Relaxed structures: P41212 SiO2(100) on Fm-3m HfO2(110)

1 cell of SiO2(100) on 2 of HfO2(110), with [010] along [001]; the film is strained by +3.9% and +1.7% in the plane and −0.5% along its normal. The learned potential PET-MAD placed the film on the substrate, for up to three pairs of terminations. DFT then relaxed up to 6 Å on each side of the interface, with the rest of the substrate held and the rest of the film rigid, and the same atoms of each slab alone.

The interface (22 Hf, 76 O and 16 Si atoms), relaxed in r2SCAN+rVV10:
114
Lattice="0 5.0379 0 -7.1247 0 0 0 0 51.84" pbc="T T F"
O -5.343 1.212 6.58
O -1.781 1.212 6.58
O -5.343 3.824 6.578
O -1.781 3.824 6.578
Hf -7.124 5.034 6.835
Hf -3.561 5.034 6.835
Hf -5.342 2.517 8.233
Hf -1.779 2.517 8.233
O -7.124 1.262 8.405
O -3.561 1.262 8.405
O -7.123 3.763 8.404
O -3.56 3.763 8.404
O -5.343 1.262 10.185
O -1.78 1.262 10.185
O -5.343 3.783 10.184
O -1.781 3.783 10.184
Hf -3.563 0 10.257
Hf -0.001 0 10.257
O -3.562 1.26 11.97
O 0 1.26 11.97
Hf -5.343 2.519 11.97
Hf -1.781 2.519 11.97
O -3.562 3.779 11.97
O 0 3.779 11.97
Hf -3.562 0 13.752
Hf 0 0 13.752
O -5.343 1.26 13.752
O -1.781 1.26 13.752
O -5.343 3.779 13.752
O -1.781 3.779 13.752
O -3.562 1.26 15.533
O 0 1.26 15.533
Hf -5.343 2.519 15.533
Hf -1.781 2.519 15.533
O -3.562 3.779 15.533
O 0 3.779 15.533
Hf -3.562 0 17.314
Hf 0 0 17.314
O -5.343 1.26 17.314
O -1.781 1.26 17.314
O -5.343 3.779 17.314
O -1.781 3.779 17.314
O -3.562 1.26 19.095
O 0 1.26 19.095
Hf -5.343 2.519 19.095
Hf -1.781 2.519 19.095
O -3.562 3.779 19.095
O 0 3.779 19.095
O -1.774 1.007 20.653
O -5.347 3.653 20.817
Hf -3.533 0.004 20.869
Hf -0.024 5.022 20.887
O -5.362 1.128 20.953
O -1.767 3.617 21.038
O -3.414 1.47 22.526
O -0.192 1.501 22.587
Hf -5.355 2.47 22.572
O -3.805 3.973 22.829
Hf -1.819 2.752 22.929
O -6.797 4 22.911
O -5.34 1.236 24.233
Hf -3.505 0.249 24.397
Hf -0.18 0.39 24.445
O -1.75 4.127 24.353
O -1.895 1.531 24.63
O -4.201 3.983 25.714
O -6.95 0.427 26.356
O -4.829 1.83 27.168
Si -4.31 3.375 27.213
Si -5.97 0.729 27.596
O -2.873 3.445 27.965
O -5.308 4.354 28.032
O -6.75 1.292 28.873
Si -2.501 3.817 29.504
O -2.001 0.317 29.612
Si -0.794 1.337 29.972
O -1.318 2.857 30.01
O -3.814 3.549 30.403
O -0.199 1.004 31.428
Si -4.303 3.31 31.922
O -4.84 1.797 32.114
O -5.53 4.317 32.225
Si -6.07 0.791 32.414
O -3.024 3.587 32.87
O -6.593 0.981 33.929
Si -2.51 3.778 34.388
O -1.976 0.254 34.579
O -1.284 2.771 34.691
Si -0.745 1.259 34.88
O -3.79 3.5 35.334
O -0.222 1.067 36.395
Si -4.303 3.31 36.852
O -4.84 1.797 37.044
O -5.53 4.317 37.156
Si -6.07 0.791 37.345
O -3.024 3.587 37.8
O -6.593 0.981 38.859
Si -2.51 3.778 39.318
O -1.976 0.254 39.51
O -1.284 2.771 39.621
Si -0.745 1.259 39.81
O -3.79 3.5 40.265
O -0.236 1.1 41.35
Si -4.285 3.342 41.791
O -4.839 1.832 42.001
O -5.539 4.336 42.041
Si -6.038 0.802 42.249
O -3.009 3.664 42.707
O -6.64 0.956 43.779
Si -0.983 1.336 44.207
Si -2.752 3.756 44.342
O -1.305 2.842 44.442
O -2.055 0.254 44.495
O -3.906 3.401 45.264

The strained slab of P41212 SiO2(100) alone (32 O and 16 Si atoms), relaxed in r2SCAN+rVV10:
48
Lattice="0 5.0379 0 -7.1247 0 0 0 0 32" pbc="T T F"
O -0.391 1.221 6.699
O -5.591 4.372 7.335
O -4.88 1.774 7.419
Si -6.309 0.848 7.543
Si -4.533 3.277 7.602
O -3.076 3.636 8.074
O -6.517 0.89 9.191
Si -2.457 3.766 9.593
O -1.942 0.223 9.82
O -1.26 2.73 9.836
Si -0.696 1.226 10.066
O -3.77 3.474 10.508
O -0.219 1.095 11.607
Si -4.289 3.32 12.039
O -4.826 1.808 12.23
O -5.516 4.327 12.342
Si -6.056 0.801 12.531
O -3.01 3.597 12.986
O -6.579 0.991 14.046
Si -2.496 3.789 14.504
O -1.962 0.264 14.696
O -1.27 2.781 14.808
Si -0.732 1.27 14.996
O -3.776 3.511 15.451
O -0.208 1.078 16.511
Si -4.289 3.32 16.969
O -4.826 1.808 17.161
O -5.516 4.327 17.273
Si -6.056 0.801 17.462
O -3.01 3.597 17.917
O -6.579 0.991 18.976
Si -2.496 3.789 19.435
O -1.962 0.264 19.627
O -1.27 2.781 19.738
Si -0.732 1.27 19.927
O -3.776 3.511 20.382
O -0.222 1.11 21.466
Si -4.271 3.353 21.907
O -4.825 1.842 22.118
O -5.525 4.346 22.158
Si -6.024 0.812 22.366
O -2.995 3.675 22.823
O -6.626 0.966 23.895
Si -0.969 1.347 24.323
Si -2.739 3.767 24.458
O -2.041 0.264 24.611
O -1.291 2.853 24.559
O -3.892 3.411 25.381
